Relaxed surfaces of ZnIn6As4Se4 (F-43m)

Miller indices refer to the conventional cell with roughly a = 11.8 Å. A slab's termination, or an adsorbate's site, needn't be the most stable one. Unless it was free, the lattice is the bulk crystal's, which may come from another functional.

A (110) slab (12 As, 18 In, 12 Se and 3 Zn atoms), relaxed in r2SCAN+rVV10 with the first 15 atoms held:
45
Lattice="8.4003 0 0 0 11.8798 0 0 0 24.964" pbc="T T F"
In 0 0.029 11.37
Zn 4.2 0 11.37
As 2.221 1.399 11.37
As 6.179 1.399 11.37
In 0 5.911 11.37
Se 2.224 7.337 11.37
Se 6.177 7.337 11.37
Se 4.2 4.542 13.347
As 4.2 10.48 13.349
In 2.079 2.97 13.45
In 6.321 2.97 13.45
In 2.121 8.91 13.491
In 6.28 8.91 13.491
As 0 4.54 13.591
Se 0 10.482 13.594
As 2.021 7.485 6.928
As 6.379 7.485 6.928
Se 2.006 1.483 7.119
Se 6.394 1.483 7.119
Zn 0 6.396 7.623
In 4.2 0.412 7.716
In 4.2 6.337 7.709
In 2.069 8.879 9.107
In 6.332 8.879 9.107
In 2.069 2.95 9.206
In 6.332 2.95 9.206
As 0 4.532 9.173
Se 0 10.512 9.16
As 4.2 10.376 9.469
Se 4.2 4.473 9.584
In 4.2 6.096 15.48
Se 1.949 1.337 15.6
Se 6.451 1.337 15.6
As 1.926 7.346 15.618
As 6.474 7.346 15.618
In 4.2 11.751 15.636
Zn 0 5.806 15.692
In 1.936 3.333 17.173
In 6.465 3.333 17.173
In 2.114 9.257 17.354
In 6.287 9.257 17.354
Se 4.2 4.527 17.738
As 0 4.773 18.001
As 4.2 10.675 18.057
Se 0 10.245 18.375

A (110) slab (12 As, 18 In, 12 Se and 3 Zn atoms), relaxed in r2SCAN+rVV10:
45
Lattice="8.4003 0 0 0 11.8798 0 0 0 27.1877" pbc="T T F"
As 4.2 10.63 7.011
Se 0 10.406 7.187
In 2.226 9.333 7.908
In 6.174 9.333 7.908
As 2.23 1.529 9.045
As 6.17 1.529 9.045
Zn 4.2 0.11 9.228
In 0 0.29 9.416
Se 2.266 7.232 9.432
Se 6.134 7.232 9.432
In 0 6.108 9.99
In 2.182 2.709 11.322
In 6.219 2.709 11.322
As 4.2 10.501 11.284
Se 4.2 4.44 11.352
Se 0 10.353 11.494
In 2.176 8.902 11.647
In 6.224 8.902 11.647
As 0 4.225 11.686
Se 1.99 1.318 13.594
Se 6.41 1.318 13.594
Zn 0 5.758 13.594
In 4.2 5.77 13.594
As 1.986 7.185 13.594
As 6.414 7.185 13.594
In 4.2 11.789 13.594
As 0 4.225 15.501
In 2.176 8.902 15.541
In 6.224 8.902 15.541
Se 0 10.353 15.694
Se 4.2 4.44 15.835
In 2.182 2.709 15.865
In 6.219 2.709 15.865
As 4.2 10.501 15.903
In 0 6.108 17.197
In 0 0.29 17.771
Se 2.266 7.232 17.756
Se 6.134 7.232 17.756
Zn 4.2 0.11 17.96
As 2.23 1.529 18.143
As 6.17 1.529 18.143
In 2.226 9.333 19.279
In 6.174 9.333 19.279
Se 0 10.406 20
As 4.2 10.63 20.177

A (100) slab (16 As, 24 In, 16 Se and 4 Zn atoms), relaxed in r2SCAN+rVV10 with the first 22 atoms held:
60
Lattice="8.4003 0 0 0 16.8005 0 0 0 26.2782" pbc="T T F"
As 0 1.979 11.74
Se 4.2 2.224 11.742
Se 4.2 6.177 11.742
As 0 6.421 11.74
As 0 10.379 11.74
Se 4.2 10.624 11.742
Se 4.2 14.577 11.742
As 0 14.821 11.74
Zn 0 0 13.139
In 0 4.2 13.11
Zn 0 8.4 13.139
In 0 12.6 13.11
In 4.2 0 13.168
In 4.2 8.4 13.168
As 1.979 0 14.538
As 6.421 0 14.538
Se 2.224 4.2 14.537
Se 6.177 4.2 14.537
As 1.979 8.4 14.538
As 6.421 8.4 14.538
Se 2.224 12.6 14.537
Se 6.177 12.6 14.537
In 4.2 9.666 7.855
In 4.2 15.534 7.855
Zn 4.2 12.6 8.144
As 2.95 4.2 8.469
As 5.45 4.2 8.469
As 1.841 12.6 8.452
As 6.559 12.6 8.452
Se 1.998 8.457 8.629
Se 6.402 8.457 8.629
Se 1.998 16.743 8.629
Se 6.402 16.743 8.629
In 2.151 2.252 10.119
In 6.249 2.252 10.119
In 2.151 6.148 10.119
In 6.249 6.148 10.119
In 2.032 10.633 10.181
In 6.368 10.633 10.181
In 2.032 14.568 10.181
In 6.368 14.568 10.181
In 2.033 2.119 16.126
In 6.368 2.119 16.126
In 2.033 6.281 16.126
In 6.368 6.281 16.126
In 2.203 10.483 16.139
In 6.197 10.483 16.139
In 2.203 14.718 16.139
In 6.197 14.718 16.139
As 4.2 3.029 17.499
As 4.2 5.372 17.499
Se 0 10.344 17.607
Se 0 14.856 17.607
Se 0 1.996 17.735
Se 0 6.404 17.735
As 4.2 10.284 17.842
As 4.2 14.917 17.842
Zn 4.2 12.6 17.903
In 0 12.6 19.109
In 0 4.2 19.555

A (100) slab (16 As, 24 In, 16 Se and 4 Zn atoms), relaxed in r2SCAN+rVV10 with the first 22 atoms held:
60
Lattice="8.4003 0 0 0 16.8005 0 0 0 26.2782" pbc="T T F"
As 0 1.979 11.74
Se 4.2 2.224 11.742
Se 4.2 6.177 11.742
As 0 6.421 11.74
As 0 10.379 11.74
Se 4.2 10.624 11.742
Se 4.2 14.577 11.742
As 0 14.821 11.74
Zn 0 0 13.139
In 0 4.2 13.11
Zn 0 8.4 13.139
In 0 12.6 13.11
In 4.2 0 13.168
In 4.2 8.4 13.168
As 1.979 0 14.538
As 6.421 0 14.538
Se 2.224 4.2 14.537
Se 6.177 4.2 14.537
As 1.979 8.4 14.538
As 6.421 8.4 14.538
Se 2.224 12.6 14.537
Se 6.177 12.6 14.537
In 4.2 9.672 7.825
In 4.2 15.529 7.825
Zn 4.2 12.6 8.131
As 1.837 12.6 8.449
As 6.563 12.6 8.449
As 2.96 4.2 8.494
As 5.44 4.2 8.494
Se 1.996 8.459 8.625
Se 6.405 8.459 8.625
Se 1.996 16.741 8.625
Se 6.405 16.741 8.625
In 2.152 2.226 10.119
In 6.248 2.226 10.119
In 2.152 6.174 10.119
In 6.248 6.174 10.119
In 2.034 10.633 10.178
In 6.366 10.633 10.178
In 2.034 14.568 10.178
In 6.366 14.568 10.178
In 2.084 2.128 16.14
In 6.316 2.128 16.14
In 2.084 6.272 16.14
In 6.316 6.272 16.14
In 2.222 10.476 16.129
In 6.179 10.476 16.129
In 2.222 14.725 16.129
In 6.179 14.725 16.129
As 4.2 3.007 17.584
As 4.2 5.393 17.584
Se 0 10.32 17.601
Se 0 14.881 17.601
Se 0 1.982 17.699
Se 0 6.419 17.699
As 4.2 10.285 17.854
Zn 4.2 12.6 17.912
As 4.2 14.916 17.854
In 0 12.6 18.99
In 0 4.2 19.485

A (331) slab (16 As, 24 In, 16 Se and 4 Zn atoms), relaxed in r2SCAN+rVV10 with the first 26 atoms held:
60
Lattice="8.4003 0 0 4.2001 18.308 0 0 0 24.3637" pbc="T T F"
As 2.221 2.326 10.052
As 6.179 2.326 10.052
Se 8.4 11.676 10.133
Zn 4.2 0.964 10.374
In 8.4 0.992 10.367
In 6.28 10.122 10.394
In 10.521 10.122 10.394
Se 4.2 5.838 11.255
Se 6.424 14.85 11.416
Se 10.377 14.85 11.416
As 8.4 5.893 11.494
In 2.079 4.331 11.716
In 6.321 4.331 11.716
In 4.2 13.462 11.743
As 4.2 0.056 12.621
As 6.421 9.071 12.778
As 10.379 9.071 12.778
Se 8.4 0.113 12.859
In 4.2 7.737 13.092
Zn 8.4 7.709 13.099
In 6.321 16.867 13.119
In 10.48 16.867 13.119
Se 8.4 12.583 13.981
Se 1.976 3.287 14.141
Se 6.424 3.287 14.141
As 4.2 12.638 14.219
Se 4.2 4.642 6.846
As 8.4 5.145 7.01
As 6.169 14.09 7.088
As 10.631 14.09 7.088
In 8.4 13.143 7.932
In 2.06 3.947 7.993
In 6.34 3.947 7.993
Zn 4.2 13.143 8.068
Se 4.2 17.432 8.593
As 8.4 17.675 8.578
Se 2.287 8.129 8.811
Se 6.114 8.129 8.811
In 6.447 16.003 8.846
In 10.353 16.003 8.846
In 8.4 7.008 8.956
As 4.2 11.62 9.951
In 4.2 1.851 14.518
In 6.237 11.024 14.512
In 10.564 11.024 14.512
In 2.075 5.522 15.322
In 6.325 5.522 15.322
In 8.4 14.681 15.388
Zn 4.2 14.616 15.456
As 8.4 6.978 15.586
As 6.173 15.946 15.674
As 10.627 15.946 15.674
Se 4.2 6.912 15.753
In 8.4 9.333 16.826
In 6.327 18.271 16.813
In 10.474 18.271 16.813
Se 6.126 10.293 17.023
Se 10.674 10.293 17.023
As 4.2 1.485 17.168
Se 8.4 1.131 17.56

A (210) slab (16 As, 24 In, 16 Se and 4 Zn atoms), relaxed in r2SCAN+rVV10 with the first 27 atoms held:
60
Lattice="11.8798 0 0 -5.9399 13.282 0 0 0 26.5284" pbc="T T F"
Se 4.542 0.781 11.233
As 10.48 0.779 11.234
Se 1.398 7.344 11.389
As 7.339 7.343 11.387
In 8.91 5.326 11.91
In 0.029 11.954 11.936
In 5.911 11.954 11.936
In 2.97 5.3 11.962
As 1.399 3.282 12.485
Se 7.337 3.281 12.483
Se -1.398 9.844 12.639
As 4.54 9.847 12.638
In 8.91 1.302 13.251
In 2.97 1.354 13.277
Zn 5.94 7.969 13.264
Se -1.398 6.094 13.889
As 4.54 6.092 13.89
Se -4.542 12.657 14.046
As 1.399 12.656 14.043
In 0.029 3.985 14.592
In 5.911 3.985 14.592
In -2.97 10.613 14.619
In 2.97 10.639 14.566
Se 1.398 8.594 15.139
As 7.339 8.595 15.142
As 4.54 1.877 15.295
Se 10.482 1.875 15.296
Se 1.504 6.219 7.303
As -1.688 8.631 8.279
As 1.08 1.948 8.401
In 2.326 4.176 8.437
Se 4.345 8.805 8.488
Zn -0.059 10.13 8.904
In -0.19 6.667 9.238
In 8.433 1.018 9.387
In 2.514 0.327 9.698
In 5.458 6.944 9.684
Se -4.52 11.268 9.831
As 1.551 11.524 9.832
As -1.542 4.51 9.897
Se 4.52 4.508 9.909
Zn -0.059 2.707 10.538
In -2.881 9.232 10.511
In 2.928 9.384 10.594
In 2.825 6.554 15.884
In -2.797 6.667 16.027
Zn -0.056 13.201 16.048
As -1.411 11.223 16.612
Se 7.362 4.662 16.704
Se 4.491 11.348 16.662
In 8.46 2.316 16.833
In 5.43 8.909 16.846
As 0.91 4.987 16.89
In -0.056 9.045 17.317
In 3.451 3.363 17.536
As -0.846 6.524 17.849
Se 4.317 7.005 17.996
In 2.293 11.721 18.136
As 7.039 0.699 18.162
Se 1.502 9.683 19.305
